Relaxed point defects in Tb6Zr6N11 (R-3m)

Each is one defect in a periodic cell, named by the atoms that it adds and removes. Nearby atoms may have rearranged, and its site needn't be the most stable one. Unless it was free, the lattice is the bulk crystal's, which may come from another functional.

O in place of one N atom (N76OTb42Zr42, net moment 1.4 μB), relaxed in r2SCAN:
161
Lattice="8.361 2.8963 0 1.6722 8.689 0 1.6722 0.9654 33.0482" pbc="T T T"
O 0 0 0
N 1.664 2.88 0
N 5.035 2.897 0
N 3.335 5.809 0
N 6.699 5.777 0
N 4.998 8.688 0
N 8.37 8.705 0
Tb 3.342 1.93 1.425
Tb 1.673 4.828 1.425
Tb 5.017 4.825 1.425
Tb 6.689 7.723 1.423
Tb 8.361 4.848 1.451
Tb 3.363 7.712 1.451
Tb 8.342 10.608 1.451
N 1.668 0.963 2.939
N 3.344 3.86 2.949
N 6.691 3.858 2.939
N 8.36 6.745 2.934
N 1.673 6.761 2.939
N 5.006 6.763 2.934
N 6.699 9.659 2.934
Zr 1.675 2.893 4.207
Zr 5.016 2.898 4.207
Zr 3.341 5.789 4.207
Zr 6.682 5.792 4.206
Zr 5.02 8.692 4.205
Zr 8.362 8.681 4.206
Zr 10.033 11.583 4.21
N 3.344 1.927 5.456
N 1.67 4.825 5.456
N 5.016 4.825 5.456
N 8.359 4.824 5.456
N 3.344 7.722 5.457
N 6.688 7.721 5.456
N 8.361 10.616 5.456
Tb 1.671 0.962 6.946
Tb 3.343 3.858 6.945
Tb 6.687 3.858 6.946
Tb 1.671 6.754 6.946
Tb 5.015 6.755 6.944
Tb 8.359 6.754 6.944
Tb 6.688 9.651 6.944
N 1.671 2.893 8.46
N 5.015 2.892 8.46
N 3.344 5.789 8.46
N 6.687 5.789 8.459
N 5.016 8.685 8.459
N 8.36 8.684 8.459
N 10.032 11.581 8.458
Zr 3.344 1.926 9.707
Zr 1.671 4.822 9.707
Zr 5.015 4.823 9.707
Zr 8.36 4.822 9.707
Zr 3.343 7.719 9.707
Zr 6.688 7.719 9.707
Zr 8.36 10.616 9.707
N 1.67 0.96 10.953
N 3.342 3.857 10.952
N 6.687 3.856 10.953
N 5.015 6.753 10.953
N 8.359 6.753 10.953
N 6.686 9.648 10.953
N 10.031 9.649 10.953
Tb 1.67 2.89 12.478
Tb 5.015 2.89 12.478
Tb 3.342 5.787 12.478
Tb 6.687 5.786 12.477
Tb 5.014 8.683 12.478
Tb 8.359 8.683 12.477
Tb 10.031 11.579 12.477
N 3.342 1.924 13.961
N 1.67 4.821 13.961
N 5.015 4.821 13.962
N 8.359 4.821 13.961
N 3.343 7.718 13.961
N 6.687 7.717 13.961
N 8.359 10.614 13.961
Zr 1.67 0.958 15.17
Zr 3.342 3.855 15.17
Zr 6.686 3.855 15.17
Zr 5.014 6.751 15.17
Zr 8.359 6.751 15.17
Zr 6.686 9.647 15.17
Zr 10.031 9.647 15.17
Zr 1.675 2.904 17.878
Zr 5.019 2.903 17.878
Zr 3.347 5.8 17.878
Zr 6.692 5.8 17.878
Zr 5.019 8.696 17.878
Zr 8.364 8.696 17.878
Zr 10.036 11.593 17.878
N 3.346 1.937 19.087
N 5.018 4.833 19.087
N 8.363 4.833 19.087
N 3.346 7.73 19.087
N 6.691 7.73 19.087
N 10.035 7.73 19.087
N 8.363 10.626 19.087
Tb 1.674 0.972 20.571
Tb 3.346 3.868 20.571
Tb 6.691 3.868 20.571
Tb 5.019 6.765 20.571
Tb 8.363 6.764 20.57
Tb 6.691 9.661 20.571
Tb 10.035 9.661 20.57
N 1.675 2.902 22.095
N 5.019 2.902 22.096
N 3.347 5.798 22.096
N 6.69 5.798 22.095
N 5.019 8.694 22.095
N 8.363 8.694 22.096
N 10.035 11.591 22.095
Zr 3.345 1.935 23.341
Zr 5.018 4.832 23.342
Zr 8.362 4.832 23.341
Zr 3.345 7.728 23.341
Zr 6.69 7.728 23.341
Zr 10.034 7.729 23.341
Zr 8.362 10.625 23.341
N 1.673 0.97 24.59
N 3.345 3.867 24.589
N 6.69 3.865 24.589
N 5.019 6.762 24.589
N 8.362 6.762 24.588
N 6.69 9.659 24.588
N 10.035 9.658 24.588
Tb 5.017 2.9 26.105
Tb 3.346 5.796 26.105
Tb 6.69 5.796 26.105
Tb 10.034 5.796 26.102
Tb 5.018 8.693 26.102
Tb 8.362 8.693 26.103
Tb 10.034 11.589 26.102
N 3.345 1.934 27.592
N 5.017 4.83 27.592
N 8.362 4.829 27.592
N 3.346 7.726 27.592
N 6.689 7.726 27.592
N 10.035 7.726 27.592
N 8.362 10.624 27.592
Zr 1.673 0.968 28.839
Zr 3.343 3.87 28.843
Zr 6.685 3.859 28.843
Zr 5.023 6.759 28.843
Zr 8.365 6.762 28.841
Zr 6.69 9.653 28.841
Zr 10.031 9.658 28.841
N 5.006 2.892 30.114
N 3.345 5.806 30.114
N 6.699 5.788 30.114
N 10.032 5.79 30.11
N 5.014 8.693 30.109
N 8.361 8.69 30.099
N 10.038 11.588 30.11
Tb 3.363 1.943 31.597
Tb 5.017 4.828 31.625
Tb 8.342 4.838 31.597
Tb 3.345 7.702 31.597
Tb 6.688 7.726 31.624
Tb 10.032 7.723 31.624
Tb 8.363 10.62 31.623
